Relaxed structures from a DFT study of these cases:
- Ti on Al's site in Al3Nb (I4/mmm)
- Ti on Nb's site in Al3Nb (I4/mmm)

They can include metastable forms and reference structures, such as a clean host or a free molecule. Learned potentials proposed many of the starting structures, and made any amorphous part.

A periodic cell (Al191Nb64Ti), relaxed in r2SCAN:
256
Lattice="0 0 -17.1583 0 -15.3384 8.5792 -15.3384 0 8.5792" pbc="T T T"
Al -1.917 -0.019 -15.041
Al 0 -7.669 -12.866
Al 0 -3.835 -12.871
Nb -1.917 -1.914 -12.876
Al -3.836 -0.001 -12.881
Al 0.001 -0.001 -12.881
Al -1.917 -7.664 -10.722
Al -3.835 -5.75 -10.724
Al 0.001 -5.75 -10.724
Al -5.752 -3.833 -10.724
Al -1.917 -3.833 -10.724
Al -7.668 -1.917 -10.724
Al -3.834 -1.916 -10.726
Al -0.001 -1.916 -10.726
Al -9.585 -0.001 -10.724
Al -5.751 0.001 -10.726
Al -1.917 -9.578 -8.579
Nb -3.835 -7.664 -8.579
Nb 0.001 -7.664 -8.579
Al -5.753 -5.749 -8.579
Al -1.917 -5.747 -8.579
Nb -7.668 -3.834 -8.579
Nb -3.834 -3.832 -8.579
Nb -0.001 -3.832 -8.579
Al -9.583 -1.919 -8.579
Al -5.75 -1.916 -8.579
Al -1.917 -1.915 -8.579
Nb -11.498 -0.001 -8.579
Nb -7.666 0.001 -8.579
Al -3.853 -13.421 -6.462
Al -1.917 -11.485 -6.462
Al -5.762 -11.496 -6.436
Al -7.674 -9.582 -6.433
Al -3.843 -9.576 -6.436
Al -9.588 -7.668 -6.434
Al -5.756 -7.664 -6.433
Al -1.917 -7.664 -6.436
Al -11.503 -5.753 -6.434
Al -7.67 -5.75 -6.434
Al -3.835 -5.75 -6.435
Al 0.001 -5.75 -6.435
Al -13.417 -3.84 -6.433
Al -9.585 -3.836 -6.434
Al -5.752 -3.833 -6.434
Al -1.917 -3.833 -6.434
Al -15.33 -1.928 -6.436
Al -11.499 -1.922 -6.433
Al -7.668 -1.917 -6.434
Al -3.834 -1.916 -6.433
Al -0.001 -1.916 -6.433
Al -13.41 -0.008 -6.436
Al -9.585 -0.001 -6.435
Al -5.751 0.001 -6.433
Nb -5.749 -13.421 -4.296
Nb -1.917 -13.421 -4.319
Al -11.504 -11.504 -4.287
Al -7.669 -11.504 -4.292
Al -3.836 -11.503 -4.302
Al 0.001 -11.503 -4.302
Nb -9.586 -9.586 -4.29
Nb -5.754 -9.584 -4.287
Nb -1.917 -9.59 -4.296
Al -11.503 -7.668 -4.291
Al -7.67 -7.668 -4.288
Al -3.835 -7.669 -4.292
Al 0 -7.669 -4.292
Nb -13.421 -5.752 -4.29
Nb -9.586 -5.752 -4.29
Nb -5.752 -5.752 -4.29
Nb -1.917 -5.752 -4.29
Al -11.503 -3.836 -4.288
Al -7.67 -3.836 -4.291
Al -3.835 -3.835 -4.287
Al 0 -3.835 -4.287
Nb -13.419 -1.919 -4.287
Nb -9.586 -1.918 -4.29
Nb -5.754 -1.919 -4.292
Nb -1.917 -1.914 -4.283
Al -11.504 0 -4.292
Al -7.669 0 -4.287
Al -3.836 -0.001 -4.277
Al 0.001 -0.001 -4.277
Al -1.917 -15.336 -2.152
Al -3.832 -13.421 -2.152
Al -0.002 -13.421 -2.152
Al -1.917 -11.506 -2.152
Al -11.499 -13.421 -2.143
Al -7.668 -13.421 -2.145
Al -13.41 -11.496 -2.143
Al -9.585 -11.503 -2.145
Al -5.751 -11.504 -2.147
Al -15.33 -9.576 -2.143
Al -11.499 -9.582 -2.146
Al -7.668 -9.587 -2.145
Al -3.834 -9.588 -2.147
Al -0.001 -9.588 -2.147
Al -13.417 -7.664 -2.146
Al -9.585 -7.668 -2.145
Al -5.752 -7.67 -2.145
Al -1.917 -7.671 -2.145
Al -11.503 -5.75 -2.145
Al -7.67 -5.753 -2.145
Al -3.835 -5.754 -2.145
Al 0.001 -5.754 -2.145
Al -13.421 -3.833 -2.145
Al -9.588 -3.836 -2.145
Al -5.756 -3.84 -2.146
Al -1.917 -3.839 -2.143
Al -11.505 -1.917 -2.145
Al -7.674 -1.922 -2.146
Al -3.843 -1.928 -2.143
Al -13.422 0.001 -2.147
Al -9.588 -0.001 -2.145
Al -5.762 -0.008 -2.143
Al -1.917 -0.019 -2.117
Nb -3.832 -15.336 0
Nb -0.002 -15.336 0
Al -13.413 -13.421 0
Al -9.582 -13.421 0
Al -5.749 -13.421 0
Al -1.917 -13.421 0
Nb -15.298 -11.463 0
Nb -11.498 -11.503 0
Nb -7.666 -11.505 0
Nb -3.832 -11.506 0
Nb -0.002 -11.506 0
Al -13.407 -9.572 0
Al -9.583 -9.585 0
Al -5.75 -9.588 0
Al -1.917 -9.589 0
Nb -11.499 -7.664 0
Nb -7.668 -7.67 0
Nb -3.834 -7.672 0
Nb -0.001 -7.672 0
Al -9.586 -5.752 0
Al -5.753 -5.755 0
Al -1.917 -5.756 0
Al -13.42 -5.749 0
Nb -11.505 -3.834 0
Nb -7.674 -3.84 0
Nb -3.835 -3.84 0
Nb 0.001 -3.84 0
Al -13.423 -1.916 0
Al -9.59 -1.919 0
Al -5.766 -1.931 0
Al -1.917 -1.926 0
Nb -11.507 0.001 0
Nb -7.675 -0.001 0
Nb -3.875 -0.041 0
Al -15.32 -13.421 2.117
Al -11.499 -13.421 2.143
Al -7.668 -13.421 2.145
Al -13.41 -11.496 2.143
Al -9.585 -11.503 2.145
Al -5.751 -11.504 2.147
Al -15.33 -9.576 2.143
Al -11.499 -9.582 2.146
Al -7.668 -9.587 2.145
Al -3.834 -9.588 2.147
Al -0.001 -9.588 2.147
Al -13.417 -7.664 2.146
Al -9.585 -7.668 2.145
Al -5.752 -7.67 2.145
Al -1.917 -7.671 2.145
Al -11.503 -5.75 2.145
Al -7.67 -5.753 2.145
Al -3.835 -5.754 2.145
Al 0.001 -5.754 2.145
Al -13.421 -3.833 2.145
Al -9.588 -3.836 2.145
Al -5.756 -3.84 2.146
Al -1.917 -3.839 2.143
Al -11.505 -1.917 2.145
Al -7.674 -1.922 2.146
Al -3.843 -1.928 2.143
Al -13.422 0.001 2.147
Al -9.588 -0.001 2.145
Al -5.762 -0.008 2.143
Al -1.917 -15.336 2.152
Al -3.832 -13.421 2.152
Al -0.002 -13.421 2.152
Al -1.917 -11.506 2.152
Nb -13.424 -13.421 4.283
Nb -9.586 -13.421 4.29
Nb -5.749 -13.421 4.296
Nb -1.917 -13.421 4.319
Al -11.504 -11.504 4.287
Al -7.669 -11.504 4.292
Al -3.836 -11.503 4.302
Al 0.001 -11.503 4.302
Nb -13.419 -9.584 4.292
Nb -9.586 -9.586 4.29
Nb -5.754 -9.584 4.287
Nb -1.917 -9.59 4.296
Al -11.503 -7.668 4.291
Al -7.67 -7.668 4.288
Al -3.835 -7.669 4.292
Nb -13.421 -5.752 4.29
Nb -9.586 -5.752 4.29
Nb -5.752 -5.752 4.29
Nb -1.917 -5.752 4.29
Al -11.503 -3.836 4.288
Al -7.67 -3.836 4.291
Al -3.835 -3.835 4.287
Nb -13.419 -1.919 4.287
Nb -9.586 -1.918 4.29
Nb -5.754 -1.919 4.292
Al -11.504 0 4.292
Al -7.669 0 4.287
Al -11.505 -13.421 6.434
Al -7.674 -13.421 6.436
Al -13.422 -11.504 6.433
Al -9.588 -11.503 6.435
Al -5.762 -11.496 6.436
Al -11.505 -9.587 6.434
Al -7.674 -9.582 6.433
Al -3.843 -9.576 6.436
Al -13.421 -7.67 6.434
Al -9.588 -7.668 6.434
Al -5.756 -7.664 6.433
Al -11.503 -5.753 6.434
Al -7.67 -5.75 6.434
Al -13.417 -3.84 6.433
Al -9.585 -3.836 6.434
Al -15.33 -1.928 6.436
Al -11.499 -1.922 6.433
Al -13.41 -0.008 6.436
Al -3.853 -13.421 6.462
Al -1.917 -11.485 6.462
Al -13.424 -13.421 8.579
Al -9.591 -13.421 8.579
Al -5.76 -13.421 8.579
Ti -1.917 -13.421 8.579
Nb -11.507 -11.505 8.579
Nb -7.675 -11.503 8.579
Nb -3.875 -11.463 8.579
Al -13.423 -9.588 8.579
Al -9.59 -9.585 8.579
Al -5.766 -9.572 8.579
Nb -11.505 -7.67 8.579
Nb -7.674 -7.664 8.579
Al -13.42 -5.755 8.579
Al -9.586 -5.752 8.579
Nb -11.499 -3.84 8.579
Al -13.407 -1.931 8.579
Nb -15.298 -0.041 8.579
Al -11.505 -13.421 10.724
Al -7.674 -13.421 10.722
Al -13.422 -11.504 10.726
Al -9.588 -11.503 10.724
Al -11.505 -9.587 10.724
Al -13.421 -7.67 10.724
Nb -13.424 -13.421 12.876
Nb -9.586 -13.421 12.869
Nb -13.419 -9.584 12.866
Al -15.32 -13.421 15.041

A periodic cell (Al191Nb64Ti), relaxed in r2SCAN:
256
Lattice="0 0 -17.1583 0 -15.3384 8.5792 -15.3384 0 8.5792" pbc="T T T"
Al 0 -1.913 -15.021
Al 0 -3.833 -12.872
Nb -1.915 -1.914 -12.874
Al -7.671 -0.001 -12.865
Al -3.838 0 -12.867
Al 0 -9.584 -10.744
Al -1.92 -7.666 -10.73
Al -3.836 -5.75 -10.726
Al 0 -5.752 -10.73
Al -5.752 -3.835 -10.724
Al -1.917 -3.835 -10.727
Al -7.668 -1.919 -10.722
Al -3.835 -1.917 -10.724
Al 0 -1.918 -10.727
Al -9.583 -0.003 -10.718
Al -5.753 0 -10.72
Al -1.918 -0.001 -10.724
Nb -3.846 -11.498 -8.568
Nb 0 -11.512 -8.597
Al -5.756 -9.584 -8.576
Al -1.927 -9.581 -8.588
Nb -3.837 -7.668 -8.581
Nb 0 -7.675 -8.587
Al -5.753 -5.751 -8.579
Al -1.918 -5.754 -8.583
Nb -7.668 -3.835 -8.579
Nb -3.835 -3.836 -8.581
Nb 0 -3.839 -8.586
Al -9.582 -1.92 -8.576
Al -5.75 -1.917 -8.577
Al -1.917 -1.921 -8.581
Nb -11.493 -0.006 -8.568
Nb -7.666 -0.001 -8.575
Nb 0 -0.004 -8.583
Al -1.931 -15.327 -6.429
Al -3.843 -13.421 -6.43
Al 0 -13.421 -6.419
Al -5.757 -11.501 -6.43
Al -1.931 -11.515 -6.429
Al -7.672 -9.586 -6.432
Al -3.837 -9.584 -6.433
Al 0 -9.591 -6.442
Al -9.586 -7.667 -6.435
Al -5.754 -7.669 -6.434
Al -1.918 -7.67 -6.438
Al -7.669 -5.752 -6.434
Al -3.836 -5.754 -6.436
Al 0 -5.756 -6.44
Al -11.503 -5.75 -6.436
Al -13.42 -3.833 -6.438
Al -9.584 -3.835 -6.434
Al -5.752 -3.837 -6.435
Al -1.92 -3.839 -6.439
Al -11.501 -1.92 -6.433
Al -7.667 -1.918 -6.432
Al -3.837 -1.92 -6.436
Al 0 -1.926 -6.439
Al -9.582 -0.002 -6.43
Al -5.751 -0.001 -6.431
Al -1.906 -0.014 -6.439
Al 0 -15.335 -4.291
Nb -9.592 -13.421 -4.282
Nb -5.757 -13.421 -4.283
Nb -1.921 -13.421 -4.286
Al -11.498 -11.494 -4.281
Al -7.671 -11.503 -4.286
Al -3.838 -11.504 -4.287
Al 0 -11.507 -4.291
Nb -9.585 -9.584 -4.288
Nb -5.753 -9.586 -4.288
Nb -1.915 -9.59 -4.295
Al -11.501 -7.665 -4.293
Al -7.669 -7.668 -4.29
Al -3.835 -7.671 -4.291
Al 0 -7.67 -4.293
Nb -9.586 -5.75 -4.29
Nb -5.752 -5.753 -4.29
Nb -1.918 -5.755 -4.294
Nb -13.42 -5.749 -4.294
Al -11.504 -3.833 -4.291
Al -7.67 -3.836 -4.29
Al -3.837 -3.839 -4.293
Al 0 -3.841 -4.3
Nb -13.424 -1.914 -4.295
Nb -9.585 -1.918 -4.288
Nb -5.753 -1.919 -4.288
Nb -1.923 -1.928 -4.301
Al -11.5 0 -4.287
Al -7.667 -0.001 -4.286
Al -3.84 -0.01 -4.281
Al 0 -0.006 -4.265
Al -13.418 -7.666 -2.151
Al 0 -5.751 -2.15
Al -1.92 -3.838 -2.151
Al 0 -1.92 -2.165
Al -11.502 -13.421 -2.124
Al -7.67 -13.421 -2.139
Al -3.836 -13.421 -2.142
Al 0 -13.421 -2.145
Al -13.399 -11.482 -2.145
Al -9.583 -11.501 -2.139
Al -5.753 -11.504 -2.141
Al -1.918 -11.503 -2.145
Al -11.497 -9.579 -2.145
Al -7.668 -9.585 -2.143
Al -3.835 -9.586 -2.145
Al 0 -9.585 -2.148
Al -9.583 -7.666 -2.145
Al -5.752 -7.669 -2.145
Al -1.917 -7.668 -2.148
Al -11.502 -5.75 -2.147
Al -7.669 -5.752 -2.145
Al -3.836 -5.754 -2.147
Al -13.421 -3.835 -2.148
Al -9.586 -3.835 -2.145
Al -5.755 -3.838 -2.145
Al -11.504 -1.917 -2.145
Al -7.671 -1.919 -2.143
Al -3.842 -1.924 -2.145
Al -13.42 -0.001 -2.145
Al -9.586 0 -2.141
Al -5.755 -0.003 -2.139
Al -1.939 -0.022 -2.145
Nb -3.831 -15.336 0.005
Al -13.415 -13.421 -0.024
Al -9.58 -13.421 0.01
Al -5.751 -13.421 0.004
Al -1.914 -13.421 0.002
Nb -11.493 -11.498 0.011
Nb -7.666 -11.503 0.004
Nb -3.831 -11.506 0.005
Nb 0 -11.5 -0.004
Al -13.412 -9.581 -0.009
Al -9.582 -9.584 0.004
Al -5.75 -9.587 0.002
Al -1.917 -9.583 -0.002
Nb -11.502 -7.668 -0.002
Nb -7.668 -7.669 0.001
Nb -3.835 -7.668 -0.002
Nb 0 -7.664 -0.006
Al -13.42 -5.754 -0.004
Al -9.585 -5.751 0
Al -5.753 -5.752 0
Al -1.918 -5.75 -0.004
Nb -11.503 -3.836 -0.002
Nb -7.671 -3.835 0.001
Nb -3.837 -3.836 -0.002
Nb 0 -3.829 -0.008
Al -13.422 -1.921 -0.002
Al -9.588 -1.917 0.002
Al -5.756 -1.92 0.004
Al -1.927 -1.923 -0.009
Nb -7.672 -0.001 0.004
Nb -3.846 -0.006 0.011
Al -13.407 -15.327 2.15
Al -11.495 -13.421 2.149
Al 0 -13.421 2.129
Al -13.407 -11.515 2.15
Al -9.582 -11.501 2.149
Al -5.751 -11.503 2.148
Al -1.906 -11.49 2.14
Al -11.501 -9.584 2.146
Al -7.667 -9.586 2.147
Al -3.837 -9.584 2.143
Al 0 -9.578 2.14
Al -13.42 -7.67 2.141
Al -9.584 -7.669 2.145
Al -5.752 -7.667 2.144
Al -1.92 -7.664 2.14
Al -11.503 -5.754 2.143
Al -7.669 -5.752 2.145
Al -3.836 -5.75 2.143
Al 0 -5.748 2.139
Al -13.419 -3.839 2.14
Al -9.586 -3.837 2.144
Al -5.754 -3.835 2.145
Al -1.918 -3.833 2.141
Al -11.501 -1.92 2.143
Al -7.672 -1.918 2.147
Al -3.837 -1.92 2.146
Al -13.433 -0.014 2.14
Al -9.588 -0.001 2.148
Al -5.757 -0.002 2.149
Al -7.665 -13.421 2.15
Al -3.83 -13.421 2.153
Nb -13.417 -13.421 4.293
Nb -9.582 -13.421 4.296
Nb -5.746 -13.421 4.297
Nb -1.909 -13.421 4.307
Al -11.5 -11.504 4.292
Al -7.667 -11.503 4.293
Al -3.84 -11.494 4.298
Al 0 -11.498 4.314
Nb -13.424 -9.59 4.284
Nb -9.585 -9.586 4.292
Nb -5.753 -9.584 4.291
Nb -1.923 -9.576 4.278
Al -11.504 -7.671 4.288
Al -7.67 -7.668 4.29
Al -3.837 -7.665 4.286
Al 0 -7.663 4.28
Nb -13.42 -5.755 4.285
Nb -9.586 -5.753 4.289
Nb -5.752 -5.75 4.289
Nb -1.918 -5.749 4.285
Al -11.501 -3.839 4.286
Al -7.669 -3.836 4.29
Al -3.835 -3.833 4.288
Nb -13.415 -1.928 4.278
Nb -9.585 -1.919 4.291
Nb -5.753 -1.918 4.292
Al -11.498 -0.01 4.298
Al -11.503 -13.421 6.437
Al -7.669 -13.421 6.44
Ti 0 -13.421 6.434
Al -13.42 -11.503 6.434
Al -9.586 -11.504 6.438
Al -5.755 -11.501 6.441
Al -1.939 -11.482 6.434
Al -11.504 -9.586 6.434
Al -7.671 -9.585 6.437
Al -3.842 -9.579 6.434
Al -13.421 -7.668 6.431
Al -9.586 -7.669 6.434
Al -5.755 -7.666 6.434
Al -11.502 -5.754 6.432
Al -7.669 -5.752 6.434
Al -13.418 -3.838 6.428
Al -9.583 -3.838 6.434
Al -11.497 -1.924 6.434
Al -13.399 -0.022 6.434
Al -3.837 -13.421 6.455
Nb -11.507 -15.336 8.584
Nb 0 -15.33 8.561
Al -13.425 -13.421 8.581
Al -9.588 -13.421 8.583
Al -5.758 -13.421 8.589
Al -1.923 -13.421 8.555
Nb -11.507 -11.506 8.584
Nb -7.672 -11.503 8.583
Al -13.422 -9.583 8.577
Al -9.588 -9.587 8.581
Nb -11.503 -7.668 8.577
Nb -7.671 -7.669 8.58
Al -13.42 -5.75 8.575
Al -9.585 -5.752 8.579
Nb -11.502 -3.836 8.578
Al -13.412 -1.923 8.571
Al -11.508 -13.421 10.732
Al -7.673 -13.421 10.729
Al -13.433 -11.49 10.719
Al -9.588 -11.503 10.728
Al -11.501 -9.584 10.723
Al -13.419 -7.664 10.719
Nb -13.43 -13.421 12.887
Nb -13.415 -9.576 12.858

A periodic cell (Al192Nb63Ti), relaxed in r2SCAN:
256
Lattice="0 0 -17.1583 0 -15.3384 8.5792 -15.3384 0 8.5792" pbc="T T T"
Al 0 -1.911 -15.028
Al -1.911 0 -15.028
Al 0 -3.833 -12.878
Nb -1.918 -1.918 -12.869
Al -3.833 0 -12.878
Al 0 0 -12.884
Al 0 -9.586 -10.724
Al -1.917 -7.669 -10.724
Al -3.834 -5.751 -10.724
Al 0 -5.751 -10.725
Al -5.751 -3.834 -10.724
Al -1.917 -3.833 -10.725
Al -7.669 -1.917 -10.724
Al -3.833 -1.917 -10.725
Al 0 -1.916 -10.727
Al -9.586 0 -10.724
Al -5.751 0 -10.725
Al -1.916 0 -10.727
Nb 0 -11.495 -8.579
Al -1.919 -9.585 -8.579
Nb -3.835 -7.668 -8.579
Nb 0 -7.669 -8.579
Al -5.752 -5.752 -8.579
Al -1.917 -5.751 -8.579
Nb -7.668 -3.835 -8.579
Nb -3.835 -3.835 -8.579
Nb 0 -3.834 -8.579
Al -9.585 -1.919 -8.579
Al -5.751 -1.917 -8.579
Al -1.917 -1.917 -8.579
Nb -11.495 0 -8.579
Nb -7.669 0 -8.579
Nb -3.834 0 -8.579
Nb 0 0 -8.579
Al -3.834 -13.422 -6.437
Al 0 -13.427 -6.449
Al -5.751 -11.504 -6.435
Al -1.917 -11.504 -6.437
Al -7.669 -9.587 -6.434
Al -3.834 -9.587 -6.435
Al 0 -9.586 -6.434
Al -9.587 -7.669 -6.434
Al -5.752 -7.669 -6.434
Al -1.917 -7.669 -6.434
Al -11.504 -5.751 -6.435
Al -7.669 -5.752 -6.434
Al -3.834 -5.751 -6.434
Al 0 -5.751 -6.433
Al -13.422 -3.834 -6.437
Al -9.587 -3.834 -6.435
Al -5.751 -3.834 -6.434
Al -1.917 -3.833 -6.433
Al -11.504 -1.917 -6.437
Al -7.669 -1.917 -6.434
Al -3.833 -1.917 -6.433
Al 0 -1.916 -6.431
Al -13.427 0 -6.449
Al -9.586 0 -6.434
Al -5.751 0 -6.433
Al -1.916 0 -6.431
Nb -5.752 -13.421 -4.289
Nb -1.918 -13.42 -4.29
Al -7.669 -11.504 -4.29
Al -3.834 -11.504 -4.29
Al 0 -11.506 -4.298
Nb -9.586 -9.586 -4.29
Nb -5.752 -9.586 -4.29
Nb -1.917 -9.586 -4.289
Al -11.504 -7.669 -4.29
Al -7.669 -7.669 -4.29
Al -3.835 -7.669 -4.29
Al 0 -7.669 -4.29
Nb -13.421 -5.752 -4.289
Nb -9.586 -5.752 -4.29
Nb -5.752 -5.752 -4.29
Nb -1.917 -5.752 -4.29
Al -11.504 -3.834 -4.29
Al -7.669 -3.835 -4.29
Al -3.834 -3.834 -4.289
Al 0 -3.833 -4.281
Nb -13.42 -1.918 -4.29
Nb -9.586 -1.917 -4.289
Nb -5.752 -1.917 -4.29
Nb -1.918 -1.918 -4.289
Al -11.506 0 -4.298
Al -7.669 0 -4.29
Al -3.833 0 -4.281
Al 0 0 -4.274
Al -11.504 -13.422 -2.142
Al -7.669 -13.421 -2.145
Al -3.833 -13.422 -2.146
Al 0 -13.422 -2.148
Al -13.422 -11.504 -2.142
Al -9.587 -11.504 -2.145
Al -5.751 -11.504 -2.145
Al -1.917 -11.505 -2.146
Al -11.504 -9.587 -2.145
Al -7.669 -9.587 -2.145
Al -3.834 -9.587 -2.145
Al 0 -9.588 -2.146
Al -13.421 -7.669 -2.145
Al -9.587 -7.669 -2.145
Al -5.752 -7.669 -2.145
Al -1.917 -7.67 -2.145
Al -11.504 -5.751 -2.145
Al -7.669 -5.752 -2.145
Al -3.834 -5.751 -2.145
Al 0 -5.752 -2.145
Al -13.422 -3.833 -2.146
Al -9.587 -3.834 -2.145
Al -5.751 -3.834 -2.145
Al -1.917 -3.834 -2.142
Al -11.505 -1.917 -2.146
Al -7.67 -1.917 -2.145
Al -3.834 -1.917 -2.142
Al 0 -1.911 -2.13
Al -13.422 0 -2.148
Al -9.588 0 -2.146
Al -5.752 0 -2.145
Al -1.911 0 -2.13
Al -13.435 -13.435 0
Al -9.585 -13.42 0
Al -5.751 -13.421 0
Al -1.917 -13.422 0
Nb -11.504 -11.504 0
Nb -7.668 -11.504 0
Nb -3.835 -11.504 0
Nb 0 -11.504 0
Al -13.42 -9.585 0
Al -9.587 -9.587 0
Al -5.752 -9.587 0
Al -1.917 -9.587 0
Nb -11.504 -7.668 0
Nb -7.669 -7.669 0
Nb -3.835 -7.67 0
Nb 0 -7.669 0
Al -13.421 -5.751 0
Al -9.587 -5.752 0
Al -5.751 -5.751 0
Al -1.919 -5.754 0
Nb -11.504 -3.835 0
Nb -7.67 -3.835 0
Nb -3.834 -3.834 0
Nb 0 -3.843 0
Al -13.422 -1.917 0
Al -9.587 -1.917 0
Al -5.754 -1.919 0
Al -1.904 -1.904 0
Nb -11.504 0 0
Nb -7.669 0 0
Nb -3.843 0 0
Ti 0 0 0
Al -11.504 -13.422 2.142
Al -7.669 -13.421 2.145
Al -3.833 -13.422 2.146
Al 0 -13.422 2.148
Al -13.422 -11.504 2.142
Al -9.587 -11.504 2.145
Al -5.751 -11.504 2.145
Al -1.917 -11.505 2.146
Al -11.504 -9.587 2.145
Al -7.669 -9.587 2.145
Al -3.834 -9.587 2.145
Al 0 -9.588 2.146
Al -13.421 -7.669 2.145
Al -9.587 -7.669 2.145
Al -5.752 -7.669 2.145
Al -1.917 -7.67 2.145
Al -11.504 -5.751 2.145
Al -7.669 -5.752 2.145
Al -3.834 -5.751 2.145
Al 0 -5.752 2.145
Al -13.422 -3.833 2.146
Al -9.587 -3.834 2.145
Al -5.751 -3.834 2.145
Al -1.917 -3.834 2.142
Al -11.505 -1.917 2.146
Al -7.67 -1.917 2.145
Al -3.834 -1.917 2.142
Al -13.422 0 2.148
Al -9.588 0 2.146
Al -5.752 0 2.145
Nb -13.42 -13.42 4.289
Nb -9.586 -13.421 4.29
Nb -5.752 -13.421 4.289
Nb -1.918 -13.42 4.29
Al -11.504 -11.504 4.289
Al -7.669 -11.504 4.29
Al -3.834 -11.504 4.29
Al 0 -11.506 4.298
Nb -13.421 -9.586 4.29
Nb -9.586 -9.586 4.29
Nb -5.752 -9.586 4.29
Nb -1.917 -9.586 4.289
Al -11.504 -7.669 4.29
Al -7.669 -7.669 4.29
Al -3.835 -7.669 4.29
Al 0 -7.669 4.29
Nb -13.421 -5.752 4.289
Nb -9.586 -5.752 4.29
Nb -5.752 -5.752 4.29
Nb -1.917 -5.752 4.29
Al -11.504 -3.834 4.29
Al -7.669 -3.835 4.29
Al -3.834 -3.834 4.289
Nb -13.42 -1.918 4.29
Nb -9.586 -1.917 4.289
Nb -5.752 -1.917 4.29
Al -11.506 0 4.298
Al -7.669 0 4.29
Al -11.505 -13.422 6.433
Al -7.67 -13.421 6.434
Al -3.834 -13.422 6.437
Al 0 -13.427 6.449
Al -13.422 -11.505 6.433
Al -9.587 -11.504 6.434
Al -5.751 -11.504 6.435
Al -1.917 -11.504 6.437
Al -11.504 -9.587 6.434
Al -7.669 -9.587 6.434
Al -3.834 -9.587 6.435
Al -13.421 -7.67 6.434
Al -9.587 -7.669 6.434
Al -5.752 -7.669 6.434
Al -11.504 -5.751 6.435
Al -7.669 -5.752 6.434
Al -13.422 -3.834 6.437
Al -9.587 -3.834 6.435
Al -11.504 -1.917 6.437
Al -13.427 0 6.449
Al -13.422 -13.422 8.579
Al -9.587 -13.421 8.579
Al -5.754 -13.42 8.579
Al -1.904 -13.435 8.579
Nb -11.504 -11.504 8.579
Nb -7.67 -11.504 8.579
Nb -3.834 -11.504 8.579
Al -13.421 -9.587 8.579
Al -9.587 -9.587 8.579
Al -5.751 -9.587 8.579
Nb -11.504 -7.67 8.579
Nb -7.669 -7.669 8.579
Al -13.42 -5.754 8.579
Al -9.587 -5.751 8.579
Nb -11.504 -3.834 8.579
Al -13.435 -1.904 8.579
Al -11.505 -13.422 10.725
Al -7.67 -13.421 10.724
Al -13.422 -11.505 10.725
Al -9.587 -11.504 10.724
Al -11.504 -9.587 10.724
Al -13.421 -7.67 10.724
Nb -13.42 -13.42 12.869
Nb -9.586 -13.421 12.869
Al -11.504 -11.504 12.87
Nb -13.421 -9.586 12.869
